Relaxed structures from a DFT study of interstitial Cu at the Σ13 (510)[001] symmetric tilt grain boundary in diamond-cubic Si

They can include metastable forms and reference structures, such as a clean host or a free molecule. Learned potentials proposed many of the starting structures, and made any amorphous part.

A periodic cell (CuSi232, charge +1), relaxed in r2SCAN:
233
Lattice="10.8885 0 0 5.4442 13.8801 0 0 0 31.4618" pbc="T T T"
Si 5.046 6.42 0.213
Si 10.49 6.419 0.214
Si 5.803 10.138 0.276
Si 11.248 10.138 0.277
Si 4.027 8.531 0.512
Si 9.472 8.531 0.512
Si 3.292 4.96 0.934
Si 8.736 4.959 0.936
Si 5.907 2.29 1.004
Si 11.351 2.291 1.004
Si 6.969 6.299 1.733
Si 12.413 6.298 1.734
Si 8.002 12.91 1.983
Si 13.447 12.91 1.983
Si 6.307 11.188 2.301
Si 11.753 11.187 2.303
Si 4.549 3.692 2.405
Si 9.991 3.691 2.407
Si 8.405 8.017 2.604
Si 13.848 8.018 2.604
Si 1.581 1.036 2.737
Si 7.029 1.038 2.737
Si 9.874 12.275 3.311
Si 15.319 12.275 3.311
Si 5.811 5.301 3.485
Si 11.254 5.3 3.485
Si 3.047 2.576 3.834
Si 8.496 2.573 3.841
Si 7.233 9.665 3.825
Si 12.678 9.663 3.828
Si 4.369 6.977 4.29
Si 9.817 6.981 4.29
Si 5.709 0.045 4.399
Si 0.246 0.06 4.397
Si 1.765 4.221 4.982
Si 7.214 4.226 4.978
Si 8.61 11.17 4.971
Si 14.045 11.183 4.971
Si 5.798 8.562 5.357
Si 11.238 8.567 5.36
Si 4.418 1.627 5.494
Si 9.818 1.599 5.526
Si 7.15 12.812 5.917
Si 12.593 12.811 5.945
Si 3.08 5.898 5.961
Si 8.529 5.901 5.96
Si 5.803 3.206 6.57
Si 11.225 3.189 6.554
Si 4.476 10.097 6.55
Si 9.945 10.124 6.561
Si 3.076 0.523 7.045
Si 7.135 7.489 7.005
Si 12.577 7.488 7.003
Si 8.483 0.502 7.091
Si 4.428 4.845 7.567
Si 9.875 4.842 7.566
Si 5.794 11.748 7.578
Si 11.264 11.758 7.599
Si 8.552 9.048 8.11
Si 13.98 9.046 8.126
Si 1.706 2.113 8.153
Si 7.151 2.1 8.163
Si 5.766 6.449 8.626
Si 11.211 6.446 8.624
Si 9.875 13.326 8.726
Si 15.277 13.335 8.723
Cu 7.229 13.331 8.789
Si 3.073 3.753 9.168
Si 8.504 3.761 9.157
Si 7.229 10.676 9.168
Si 12.663 10.692 9.158
Si 5.8 1.054 9.773
Si 11.199 1.085 9.794
Si 4.428 8.011 9.784
Si 9.87 8.008 9.782
Si 12.546 5.347 10.192
Si 7.098 5.351 10.196
Si 8.56 12.206 10.427
Si 13.949 12.245 10.37
Si 11.337 9.627 10.746
Si 4.488 2.73 10.75
Si 9.9 2.767 10.777
Si 5.873 9.649 10.758
Si 2.982 6.885 11.319
Si 8.422 6.891 11.319
Si 12.534 13.842 11.435
Si 7.093 13.839 11.456
Si 5.778 4.378 11.886
Si 11.229 4.39 11.894
Si 10.005 11.124 11.947
Si 4.501 11.155 11.903
Si 3.093 1.647 12.242
Si 8.525 1.638 12.254
Si 7.152 8.546 12.41
Si 12.599 8.536 12.415
Si 4.303 5.905 12.987
Si 9.742 5.909 12.99
Si 5.667 12.795 13.132
Si 11.136 12.813 13.138
Si 1.822 3.25 13.324
Si 7.265 3.255 13.324
Si 9.024 9.619 13.445
Si 14.469 9.629 13.428
Si 5.281 7.912 13.742
Si 10.727 7.906 13.749
Si 4.241 0.644 13.999
Si 9.688 0.643 14.003
Si 3.185 4.651 14.724
Si 8.628 4.652 14.725
Si 6.011 1.984 14.795
Si 11.456 1.983 14.796
Si 6.749 12.289 15.221
Si 12.196 12.292 15.229
Si 2.319 0.522 15.519
Si 7.764 0.525 15.523
Si 8.524 10.684 15.46
Si 13.969 10.681 15.454
Si 5.084 3.743 16.024
Si 10.528 3.742 16.024
Si 5.839 7.463 15.957
Si 11.284 7.46 15.962
Si 12.304 5.349 16.257
Si 6.858 5.352 16.256
Si 7.592 8.922 16.68
Si 13.037 8.922 16.679
Si 4.978 11.591 16.753
Si 10.424 11.593 16.757
Si 3.915 7.583 17.475
Si 9.359 7.583 17.477
Si 2.882 0.973 17.732
Si 8.326 0.975 17.734
Si 4.577 2.693 18.049
Si 10.022 2.693 18.049
Si 6.34 10.191 18.153
Si 11.786 10.19 18.153
Si 2.483 5.862 18.35
Si 7.926 5.863 18.351
Si 9.302 12.848 18.489
Si 14.746 12.848 18.487
Si 1.01 1.606 19.059
Si 6.453 1.607 19.06
Si 5.074 8.581 19.227
Si 10.518 8.581 19.227
Si 3.652 4.215 19.573
Si 9.096 4.216 19.573
Si 7.831 11.314 19.588
Si 13.275 11.314 19.588
Si 6.512 6.902 20.034
Si 11.957 6.901 20.033
Si 10.63 13.83 20.152
Si 16.074 13.829 20.151
Si 2.281 2.703 20.718
Si 7.725 2.704 20.719
Si 9.119 9.662 20.721
Si 14.563 9.662 20.721
Si 5.096 5.31 21.104
Si 10.54 5.31 21.104
Si 6.503 12.285 21.273
Si 11.948 12.285 21.273
Si 3.733 1.07 21.683
Si 9.178 1.07 21.682
Si 7.805 7.984 21.699
Si 13.249 7.984 21.698
Si 6.385 3.751 22.306
Si 11.829 3.75 22.306
Si 5.094 10.691 22.301
Si 10.538 10.692 22.302
Si 3.749 6.39 22.74
Si 9.193 6.39 22.74
Si 7.84 13.387 22.837
Si 13.284 13.387 22.837
Si 5.063 2.112 23.343
Si 10.507 2.112 23.342
Si 6.453 9.04 23.3
Si 11.897 9.04 23.3
Si 2.341 4.83 23.852
Si 7.785 4.83 23.852
Si 9.175 11.781 23.894
Si 14.619 11.781 23.894
Si 5.118 7.434 24.357
Si 10.562 7.435 24.357
Si 1.027 0.552 24.454
Si 6.471 0.552 24.454
Si 3.663 3.191 24.888
Si 9.107 3.191 24.888
Si 7.816 10.13 24.892
Si 13.26 10.13 24.892
Si 6.456 5.871 25.512
Si 11.9 5.871 25.512
Si 5.084 12.837 25.495
Si 10.528 12.837 25.495
Si 3.782 8.537 25.921
Si 9.227 8.537 25.921
Si 2.374 1.632 26.09
Si 7.819 1.632 26.09
Si 5.004 4.238 26.476
Si 10.448 4.238 26.476
Si 6.398 11.159 26.473
Si 11.842 11.159 26.473
Si 7.909 6.992 27.043
Si 13.353 6.992 27.043
Si 3.791 0.04 27.16
Si 9.236 0.04 27.16
Si 6.375 2.726 27.621
Si 11.819 2.726 27.621
Si 5.11 9.508 27.606
Si 10.554 9.508 27.606
Si 7.798 12.24 27.967
Si 13.242 12.24 27.966
Si 3.733 5.336 28.135
Si 9.177 5.336 28.136
Si 6.582 7.974 28.707
Si 12.026 7.974 28.707
Si 5.206 1.079 28.842
Si 10.65 1.079 28.843
Si 9.064 10.63 29.042
Si 14.508 10.63 29.041
Si 1.857 4.249 29.144
Si 7.301 4.249 29.144
Si 5.605 5.969 29.462
Si 11.05 5.969 29.463
Si 6.638 13.238 29.717
Si 12.082 13.238 29.717
Si 7.703 9.229 30.441
Si 13.147 9.229 30.441
Si 4.872 11.898 30.515
Si 10.317 11.898 30.516
Si 4.137 1.59 30.935
Si 9.581 1.59 30.936
Si 2.364 3.2 31.169
Si 7.808 3.2 31.169
Si 8.563 13.36 31.233
Si 14.007 13.36 31.232

A periodic cell (CuSi232, charge +1), relaxed in r2SCAN:
233
Lattice="10.8885 0 0 5.4442 13.8801 0 0 0 31.4618" pbc="T T T"
Si 5.047 6.421 0.211
Si 10.493 6.419 0.214
Si 5.804 10.14 0.279
Si 11.25 10.138 0.276
Si 4.029 8.532 0.513
Si 9.474 8.531 0.512
Si 3.294 4.96 0.934
Si 8.736 4.96 0.933
Si 5.907 2.293 1.001
Si 11.355 2.29 1.002
Si 6.97 6.299 1.732
Si 12.417 6.299 1.735
Si 8.005 12.912 1.987
Si 13.451 12.91 1.984
Si 6.31 11.191 2.305
Si 11.759 11.186 2.3
Si 4.552 3.695 2.405
Si 10.001 3.696 2.401
Si 8.407 8.014 2.603
Si 13.851 8.019 2.606
Si 1.595 1.046 2.739
Si 7.016 1.031 2.735
Si 9.885 12.279 3.307
Si 15.316 12.269 3.319
Si 5.811 5.305 3.485
Si 11.257 5.304 3.488
Si 3.062 2.575 3.841
Si 8.475 2.591 3.808
Si 7.228 9.656 3.824
Si 12.678 9.663 3.829
Si 4.372 6.982 4.294
Si 9.817 6.981 4.295
Si 0.263 0.051 4.394
Si 5.702 0.053 4.413
Si 1.776 4.223 4.975
Si 7.205 4.227 4.986
Si 8.645 11.134 4.954
Si 14.045 11.176 4.977
Si 5.792 8.571 5.368
Si 11.242 8.567 5.366
Si 4.382 1.604 5.526
Si 9.797 1.63 5.503
Si 7.192 12.767 5.906
Si 12.596 12.805 5.942
Si 3.083 5.901 5.963
Si 8.527 5.901 5.962
Si 5.794 3.189 6.567
Si 11.239 3.212 6.565
Si 4.491 10.128 6.563
Si 9.958 10.122 6.58
Si 7.138 7.494 7.007
Si 12.583 7.492 7.008
Cu 0.347 0.46 7.106
Si 3.064 0.494 7.102
Si 8.476 0.496 7.109
Si 9.868 4.849 7.576
Si 4.442 4.851 7.561
Si 5.822 11.748 7.615
Si 11.269 11.773 7.612
Si 8.546 9.052 8.121
Si 13.99 9.052 8.123
Si 1.745 2.141 8.194
Si 7.153 2.111 8.171
Si 5.772 6.453 8.629
Si 11.213 6.452 8.627
Si 9.858 13.324 8.735
Si 15.259 13.3 8.774
Si 3.102 3.792 9.189
Si 8.51 3.76 9.168
Si 7.231 10.691 9.17
Si 12.657 10.681 9.161
Si 5.803 1.044 9.768
Si 11.246 1.048 9.787
Si 4.428 8.012 9.785
Si 9.87 8.01 9.787
Si 7.1 5.35 10.199
Si 12.539 5.356 10.202
Si 8.516 12.248 10.373
Si 13.921 12.22 10.411
Si 9.922 2.731 10.749
Si 4.496 2.721 10.76
Si 5.881 9.642 10.751
Si 11.322 9.639 10.755
Si 2.981 6.893 11.322
Si 8.422 6.89 11.321
Si 7.099 13.834 11.443
Si 12.525 13.847 11.449
Si 5.78 4.377 11.889
Si 11.22 4.374 11.886
Si 4.517 11.148 11.913
Si 9.956 11.152 11.905
Si 3.085 1.643 12.246
Si 8.532 1.64 12.247
Si 7.152 8.546 12.413
Si 12.595 8.545 12.416
Si 4.303 5.906 12.987
Si 9.746 5.906 12.987
Si 5.678 12.804 13.13
Si 11.117 12.802 13.133
Si 1.822 3.253 13.322
Si 7.27 3.253 13.323
Si 9.027 9.631 13.428
Si 14.471 9.628 13.433
Si 5.282 7.91 13.743
Si 10.724 7.91 13.744
Si 4.242 0.645 13.999
Si 9.69 0.644 13.999
Si 3.184 4.653 14.723
Si 8.63 4.653 14.724
Si 6.013 1.984 14.792
Si 11.457 1.984 14.794
Si 6.749 12.29 15.22
Si 12.192 12.29 15.221
Si 2.32 0.523 15.519
Si 7.764 0.522 15.518
Si 8.524 10.682 15.453
Si 13.967 10.683 15.455
Si 5.085 3.743 16.021
Si 10.529 3.743 16.023
Si 5.84 7.462 15.957
Si 11.283 7.462 15.958
Si 6.859 5.352 16.255
Si 12.303 5.352 16.255
Si 7.593 8.922 16.677
Si 13.036 8.922 16.678
Si 4.979 11.592 16.752
Si 10.422 11.592 16.753
Si 3.915 7.583 17.474
Si 9.359 7.583 17.475
Si 2.882 0.973 17.731
Si 8.326 0.973 17.73
Si 4.578 2.693 18.046
Si 10.022 2.693 18.047
Si 6.341 10.191 18.151
Si 11.785 10.191 18.151
Si 2.483 5.863 18.349
Si 7.927 5.863 18.349
Si 9.302 12.847 18.486
Si 14.747 12.848 18.485
Si 1.01 1.606 19.057
Si 6.454 1.606 19.057
Si 5.074 8.581 19.225
Si 10.519 8.581 19.226
Si 3.653 4.215 19.57
Si 9.097 4.216 19.571
Si 7.831 11.314 19.586
Si 13.275 11.314 19.586
Si 6.513 6.902 20.032
Si 11.957 6.902 20.032
Si 10.63 13.829 20.149
Si 16.074 13.829 20.149
Si 2.282 2.703 20.716
Si 7.726 2.703 20.716
Si 9.12 9.663 20.72
Si 14.564 9.663 20.719
Si 5.096 5.31 21.102
Si 10.54 5.31 21.102
Si 6.504 12.285 21.271
Si 11.948 12.285 21.271
Si 3.734 1.07 21.681
Si 9.178 1.07 21.681
Si 7.805 7.984 21.697
Si 13.25 7.984 21.697
Si 6.385 3.751 22.304
Si 11.829 3.75 22.304
Si 5.094 10.691 22.3
Si 10.539 10.692 22.3
Si 3.75 6.39 22.738
Si 9.194 6.39 22.739
Si 7.841 13.387 22.836
Si 13.285 13.387 22.836
Si 5.064 2.112 23.341
Si 10.508 2.112 23.341
Si 6.454 9.04 23.299
Si 11.898 9.04 23.299
Si 2.342 4.83 23.85
Si 7.786 4.83 23.85
Si 9.176 11.781 23.893
Si 14.62 11.781 23.893
Si 5.119 7.435 24.356
Si 10.563 7.435 24.356
Si 1.028 0.552 24.453
Si 6.472 0.552 24.453
Si 3.664 3.191 24.887
Si 9.108 3.191 24.887
Si 7.817 10.13 24.892
Si 13.261 10.13 24.892
Si 6.457 5.872 25.511
Si 11.901 5.871 25.51
Si 5.084 12.837 25.494
Si 10.529 12.837 25.494
Si 3.783 8.537 25.92
Si 9.228 8.537 25.921
Si 2.375 1.632 26.088
Si 7.819 1.632 26.089
Si 5.005 4.238 26.474
Si 10.449 4.238 26.474
Si 6.399 11.159 26.472
Si 11.843 11.159 26.473
Si 7.91 6.993 27.043
Si 13.354 6.992 27.042
Si 3.792 0.04 27.159
Si 9.236 0.04 27.159
Si 6.376 2.726 27.62
Si 11.821 2.726 27.619
Si 5.111 9.508 27.605
Si 10.555 9.508 27.607
Si 7.799 12.24 27.966
Si 13.243 12.24 27.967
Si 3.734 5.336 28.134
Si 9.179 5.336 28.134
Si 6.583 7.975 28.707
Si 12.027 7.974 28.707
Si 5.207 1.078 28.841
Si 10.652 1.079 28.841
Si 9.065 10.631 29.042
Si 14.51 10.63 29.041
Si 1.858 4.249 29.142
Si 7.302 4.25 29.142
Si 5.607 5.969 29.461
Si 11.051 5.968 29.462
Si 6.638 13.238 29.716
Si 12.082 13.238 29.717
Si 7.704 9.23 30.442
Si 13.149 9.229 30.44
Si 4.874 11.899 30.515
Si 10.317 11.899 30.517
Si 4.138 1.59 30.933
Si 9.583 1.59 30.934
Si 2.367 3.201 31.168
Si 7.81 3.2 31.167
Si 8.562 13.361 31.234
Si 14.009 13.36 31.233

A periodic cell (CuSi232, charge +1), relaxed in r2SCAN:
233
Lattice="10.8885 0 0 5.4442 13.8801 0 0 0 31.4618" pbc="T T T"
Si 5.043 6.421 0.212
Si 10.488 6.421 0.214
Si 5.802 10.14 0.278
Si 11.247 10.14 0.279
Si 4.027 8.533 0.512
Si 9.47 8.533 0.512
Si 3.292 4.96 0.936
Si 8.736 4.96 0.937
Si 5.907 2.292 1.008
Si 11.35 2.293 1.004
Si 6.967 6.299 1.731
Si 12.413 6.3 1.733
Si 8.003 12.912 1.986
Si 13.448 12.913 1.988
Si 6.308 11.189 2.304
Si 11.754 11.19 2.304
Si 4.545 3.692 2.409
Si 9.99 3.691 2.409
Si 8.4 8.018 2.602
Si 13.849 8.02 2.604
Si 1.583 1.04 2.737
Si 7.027 1.039 2.743
Si 9.878 12.279 3.312
Si 15.32 12.275 3.315
Si 5.811 5.301 3.485
Si 11.255 5.301 3.483
Si 3.055 2.569 3.843
Si 8.499 2.57 3.846
Si 7.234 9.666 3.828
Si 12.68 9.666 3.829
Si 4.371 6.981 4.29
Si 9.811 6.978 4.285
Si 0.249 0.063 4.396
Si 5.699 0.057 4.406
Si 1.763 4.215 4.977
Si 7.209 4.219 4.979
Si 8.614 11.173 4.971
Si 14.043 11.186 4.977
Si 11.224 8.575 5.35
Si 5.802 8.56 5.363
Si 4.383 1.602 5.531
Si 9.825 1.6 5.535
Si 7.179 12.84 5.902
Si 12.592 12.815 5.938
Si 3.087 5.887 5.953
Si 8.529 5.892 5.956
Si 5.795 3.191 6.563
Si 11.238 3.188 6.565
Si 4.503 10.124 6.553
Si 9.947 10.131 6.57
Si 7.144 7.484 7.001
Si 12.543 7.453 6.975
Si 3.055 0.502 7.103
Si 8.485 0.493 7.094
Si 4.431 4.837 7.566
Si 9.873 4.835 7.563
Si 5.868 11.794 7.569
Si 11.27 11.775 7.599
Si 8.552 9.04 8.113
Si 13.959 8.999 8.088
Si 1.71 2.099 8.16
Si 7.154 2.099 8.16
Si 5.779 6.438 8.616
Si 11.203 6.437 8.631
Si 9.858 13.325 8.722
Si 15.299 13.349 8.726
Si 8.514 3.748 9.161
Si 3.068 3.751 9.161
Cu 4.394 10.733 9.188
Si 7.242 10.687 9.155
Si 12.651 10.686 9.16
Si 11.26 1.044 9.776
Si 5.791 1.052 9.758
Si 4.427 7.983 9.782
Si 9.875 8.01 9.784
Si 7.104 5.34 10.194
Si 12.545 5.339 10.192
Si 8.515 12.253 10.368
Si 13.911 12.298 10.409
Si 4.482 2.726 10.746
Si 9.931 2.72 10.743
Si 5.912 9.615 10.775
Si 11.333 9.632 10.763
Si 2.972 6.878 11.324
Si 8.429 6.879 11.315
Si 7.1 13.841 11.441
Si 7.049 0.005 11.466
Si 5.779 4.369 11.881
Si 11.222 4.368 11.882
Si 4.506 11.16 11.914
Si 9.958 11.152 11.896
Si 3.092 1.642 12.246
Si 8.539 1.648 12.25
Si 7.171 8.518 12.448
Si 12.599 8.534 12.419
Si 4.305 5.896 12.984
Si 9.749 5.898 12.986
Si 5.69 12.81 13.126
Si 11.11 12.799 13.139
Si 1.822 3.248 13.321
Si 7.267 3.252 13.324
Si 9.043 9.632 13.433
Si 14.472 9.62 13.426
Si 5.276 7.9 13.749
Si 10.728 7.901 13.747
Si 4.241 0.645 14.004
Si 9.69 0.64 13.999
Si 3.185 4.646 14.723
Si 8.63 4.649 14.725
Si 6.015 1.98 14.795
Si 11.457 1.981 14.794
Si 6.752 12.286 15.22
Si 12.194 12.288 15.222
Si 13.973 10.682 15.45
Si 2.319 0.521 15.521
Si 7.767 0.519 15.519
Si 8.529 10.681 15.456
Si 5.086 3.739 16.024
Si 10.53 3.739 16.024
Si 5.843 7.458 15.962
Si 11.286 7.456 15.96
Si 6.861 5.347 16.257
Si 12.306 5.346 16.256
Si 7.597 8.919 16.677
Si 13.041 8.919 16.673
Si 4.982 11.589 16.752
Si 10.427 11.59 16.756
Si 3.916 7.58 17.476
Si 9.361 7.579 17.476
Si 2.883 0.969 17.733
Si 8.328 0.969 17.732
Si 4.579 2.689 18.049
Si 10.023 2.689 18.049
Si 11.79 10.187 18.15
Si 6.343 10.187 18.151
Si 2.484 5.859 18.35
Si 7.928 5.86 18.351
Si 9.304 12.845 18.488
Si 14.749 12.844 18.486
Si 1.011 1.603 19.059
Si 6.455 1.603 19.058
Si 5.076 8.579 19.226
Si 10.522 8.578 19.226
Si 3.654 4.212 19.572
Si 9.098 4.212 19.572
Si 7.832 11.311 19.588
Si 13.277 11.311 19.587
Si 6.514 6.899 20.034
Si 11.959 6.899 20.034
Si 10.631 13.827 20.152
Si 16.075 13.826 20.151
Si 2.282 2.702 20.719
Si 7.726 2.701 20.718
Si 9.122 9.66 20.72
Si 14.565 9.66 20.721
Si 5.096 5.308 21.104
Si 10.54 5.307 21.104
Si 6.505 12.283 21.273
Si 11.949 12.283 21.272
Si 3.734 1.069 21.683
Si 9.178 1.068 21.682
Si 7.806 7.983 21.698
Si 13.25 7.983 21.699
Si 6.385 3.749 22.306
Si 11.829 3.749 22.306
Si 5.094 10.69 22.302
Si 10.539 10.69 22.301
Si 3.75 6.388 22.74
Si 9.194 6.389 22.74
Si 7.84 13.386 22.837
Si 13.284 13.386 22.837
Si 5.063 2.111 23.343
Si 10.507 2.111 23.343
Si 6.454 9.039 23.3
Si 11.898 9.039 23.3
Si 2.341 4.829 23.852
Si 7.785 4.829 23.852
Si 9.176 11.781 23.894
Si 14.62 11.781 23.894
Si 5.118 7.435 24.357
Si 10.562 7.435 24.357
Si 1.027 0.551 24.454
Si 6.471 0.551 24.454
Si 3.663 3.191 24.888
Si 9.107 3.191 24.888
Si 7.816 10.13 24.893
Si 13.26 10.13 24.893
Si 6.456 5.871 25.512
Si 11.9 5.872 25.512
Si 5.083 12.838 25.496
Si 10.527 12.838 25.496
Si 3.782 8.538 25.921
Si 9.227 8.537 25.921
Si 2.373 1.632 26.091
Si 7.817 1.632 26.09
Si 5.003 4.239 26.476
Si 10.447 4.239 26.476
Si 6.398 11.16 26.474
Si 11.842 11.16 26.474
Si 7.908 6.994 27.043
Si 13.352 6.994 27.043
Si 3.791 0.041 27.161
Si 9.235 0.041 27.16
Si 6.374 2.727 27.622
Si 11.819 2.728 27.622
Si 5.109 9.509 27.607
Si 10.553 9.509 27.607
Si 7.797 12.242 27.967
Si 13.241 12.242 27.968
Si 3.732 5.337 28.135
Si 9.176 5.337 28.136
Si 6.581 7.976 28.707
Si 12.025 7.976 28.707
Si 5.206 1.08 28.845
Si 10.649 1.08 28.844
Si 9.064 10.633 29.043
Si 14.508 10.633 29.043
Si 1.856 4.251 29.145
Si 7.3 4.251 29.145
Si 5.604 5.971 29.462
Si 11.049 5.971 29.463
Si 6.637 13.24 29.718
Si 12.082 13.24 29.719
Si 7.702 9.231 30.441
Si 13.146 9.231 30.441
Si 4.872 11.901 30.516
Si 10.316 11.901 30.517
Si 4.137 1.593 30.938
Si 9.581 1.593 30.936
Si 2.363 3.202 31.169
Si 7.807 3.202 31.17
Si 8.562 13.362 31.235
Si 14.007 13.362 31.236

A periodic cell (CuSi232, charge +1), relaxed in r2SCAN:
233
Lattice="10.8885 0 0 5.4442 13.8801 0 0 0 31.4618" pbc="T T T"
Si 5.045 6.422 0.212
Si 10.488 6.421 0.214
Si 5.801 10.142 0.279
Si 11.246 10.14 0.277
Si 4.026 8.534 0.512
Si 9.471 8.533 0.512
Si 3.293 4.96 0.935
Si 8.735 4.96 0.938
Si 5.908 2.292 1.004
Si 11.35 2.291 1.007
Si 6.969 6.303 1.731
Si 12.415 6.301 1.731
Si 7.999 12.913 1.986
Si 13.446 12.913 1.986
Si 6.305 11.191 2.305
Si 11.75 11.189 2.302
Si 4.55 3.694 2.405
Si 9.99 3.689 2.409
Si 8.402 8.023 2.604
Si 13.848 8.02 2.603
Si 1.579 1.039 2.744
Si 7.023 1.037 2.742
Si 9.87 12.272 3.311
Si 15.317 12.279 3.316
Si 5.808 5.307 3.482
Si 11.248 5.307 3.48
Si 3.064 2.563 3.839
Si 8.488 2.579 3.842
Si 7.231 9.668 3.83
Si 12.673 9.663 3.825
Si 4.373 6.987 4.291
Si 9.815 6.987 4.291
Si 0.264 0.046 4.413
Si 5.688 0.055 4.398
Si 1.794 4.24 4.948
Si 7.206 4.228 4.977
Si 8.606 11.174 4.976
Si 14.055 11.165 4.97
Si 5.791 8.575 5.366
Si 11.235 8.573 5.365
Si 4.382 1.598 5.537
Si 9.818 1.592 5.519
Si 7.156 12.807 5.942
Si 12.558 12.765 5.913
Si 3.089 5.907 5.965
Si 8.517 5.907 5.952
Si 11.256 3.221 6.532
Si 5.794 3.198 6.556
Si 4.5 10.131 6.572
Si 9.939 10.126 6.569
Si 7.134 7.496 7.006
Si 12.581 7.496 7.004
Si 8.443 0.44 7.073
Si 3.048 0.487 7.097
Si 4.433 4.84 7.567
Si 9.874 4.868 7.561
Si 5.833 11.767 7.602
Si 11.258 11.759 7.615
Si 8.544 9.051 8.121
Si 13.991 9.052 8.12
Cu 9.875 2.04 8.181
Si 1.727 2.097 8.17
Si 7.139 2.096 8.159
Si 5.761 6.453 8.621
Si 11.221 6.455 8.631
Si 9.859 13.33 8.724
Si 15.303 13.309 8.728
Si 3.072 3.761 9.169
Si 8.49 3.795 9.183
Si 7.222 10.689 9.161
Si 12.668 10.688 9.159
Si 0.416 1.009 9.824
Si 5.804 1.037 9.776
Si 4.427 8.013 9.786
Si 9.873 8.013 9.783
Si 7.073 5.376 10.22
Si 12.551 5.351 10.195
Si 8.527 12.235 10.364
Si 13.95 12.247 10.374
Si 4.489 2.72 10.745
Si 9.941 2.722 10.766
Si 5.883 9.642 10.751
Si 11.332 9.639 10.752
Si 2.982 6.891 11.322
Si 8.431 6.895 11.325
Si 12.533 13.834 11.442
Si 7.132 13.804 11.489
Si 5.769 4.367 11.896
Si 11.234 4.383 11.884
Si 9.963 11.147 11.903
Si 4.512 11.151 11.9
Si 8.526 1.631 12.243
Si 3.1 1.643 12.253
Si 7.152 8.547 12.415
Si 12.599 8.543 12.415
Si 4.3 5.906 12.991
Si 9.749 5.903 12.989
Si 5.676 12.788 13.142
Si 11.125 12.796 13.13
Si 1.827 3.25 13.323
Si 7.273 3.251 13.321
Si 9.031 9.628 13.428
Si 14.473 9.63 13.426
Si 5.283 7.91 13.745
Si 10.729 7.907 13.745
Si 4.253 0.639 14.004
Si 9.695 0.642 13.996
Si 8.632 4.649 14.724
Si 3.186 4.65 14.726
Si 6.02 1.981 14.794
Si 11.462 1.981 14.794
Si 6.753 12.285 15.228
Si 12.197 12.287 15.22
Si 2.324 0.519 15.52
Si 7.771 0.519 15.517
Si 8.529 10.677 15.454
Si 13.971 10.679 15.453
Si 5.088 3.74 16.022
Si 10.532 3.739 16.023
Si 5.842 7.46 15.958
Si 11.286 7.459 15.958
Si 6.862 5.349 16.255
Si 12.305 5.349 16.257
Si 7.596 8.919 16.679
Si 13.04 8.919 16.677
Si 4.98 11.588 16.756
Si 10.427 11.59 16.753
Si 3.917 7.58 17.475
Si 9.361 7.58 17.476
Si 2.885 0.971 17.732
Si 8.33 0.97 17.73
Si 4.581 2.691 18.047
Si 10.025 2.69 18.048
Si 6.344 10.187 18.153
Si 11.788 10.188 18.151
Si 7.929 5.86 18.349
Si 2.485 5.861 18.35
Si 9.305 12.845 18.486
Si 14.749 12.845 18.488
Si 1.012 1.604 19.058
Si 6.457 1.604 19.057
Si 5.076 8.578 19.227
Si 10.521 8.579 19.226
Si 3.655 4.214 19.571
Si 9.099 4.213 19.572
Si 7.833 11.312 19.587
Si 13.276 11.312 19.588
Si 6.515 6.9 20.033
Si 11.959 6.9 20.033
Si 10.632 13.828 20.15
Si 16.076 13.828 20.151
Si 2.283 2.703 20.718
Si 7.727 2.702 20.717
Si 9.121 9.661 20.72
Si 14.565 9.661 20.721
Si 5.097 5.309 21.103
Si 10.541 5.309 21.103
Si 6.505 12.284 21.273
Si 11.949 12.284 21.272
Si 3.735 1.07 21.682
Si 9.179 1.07 21.682
Si 7.806 7.984 21.698
Si 13.25 7.984 21.699
Si 6.386 3.75 22.305
Si 11.83 3.75 22.305
Si 5.095 10.691 22.301
Si 10.539 10.692 22.301
Si 3.75 6.39 22.74
Si 9.194 6.39 22.74
Si 7.841 13.387 22.837
Si 13.285 13.387 22.837
Si 5.064 2.112 23.342
Si 10.508 2.112 23.342
Si 6.454 9.04 23.3
Si 11.898 9.04 23.3
Si 2.341 4.83 23.851
Si 7.785 4.83 23.851
Si 9.176 11.782 23.894
Si 14.62 11.782 23.894
Si 5.118 7.435 24.357
Si 10.562 7.436 24.357
Si 1.028 0.553 24.454
Si 6.472 0.552 24.454
Si 3.663 3.192 24.888
Si 9.107 3.192 24.888
Si 7.816 10.131 24.892
Si 13.26 10.131 24.893
Si 6.457 5.873 25.512
Si 11.901 5.872 25.512
Si 5.083 12.839 25.495
Si 10.527 12.839 25.495
Si 3.782 8.538 25.921
Si 9.227 8.538 25.921
Si 2.374 1.633 26.09
Si 7.818 1.633 26.09
Si 5.004 4.24 26.476
Si 10.448 4.24 26.476
Si 6.398 11.161 26.473
Si 11.842 11.161 26.473
Si 7.908 6.995 27.043
Si 13.352 6.994 27.043
Si 3.791 0.042 27.16
Si 9.235 0.042 27.16
Si 6.375 2.728 27.621
Si 11.819 2.728 27.621
Si 5.109 9.51 27.606
Si 10.553 9.51 27.607
Si 7.797 12.243 27.967
Si 13.241 12.243 27.967
Si 3.732 5.337 28.135
Si 9.177 5.338 28.136
Si 6.581 7.977 28.707
Si 12.025 7.976 28.708
Si 5.205 1.081 28.843
Si 10.649 1.081 28.843
Si 9.063 10.633 29.042
Si 14.507 10.633 29.041
Si 1.856 4.25 29.145
Si 7.3 4.252 29.144
Si 5.605 5.971 29.461
Si 11.049 5.97 29.463
Si 6.636 13.241 29.717
Si 12.08 13.24 29.718
Si 7.701 9.232 30.441
Si 13.146 9.232 30.44
Si 4.87 11.901 30.516
Si 10.314 11.901 30.516
Si 4.137 1.592 30.937
Si 9.581 1.592 30.937
Si 2.363 3.201 31.17
Si 7.808 3.202 31.169
Si 8.56 13.363 31.235
Si 14.005 13.362 31.235
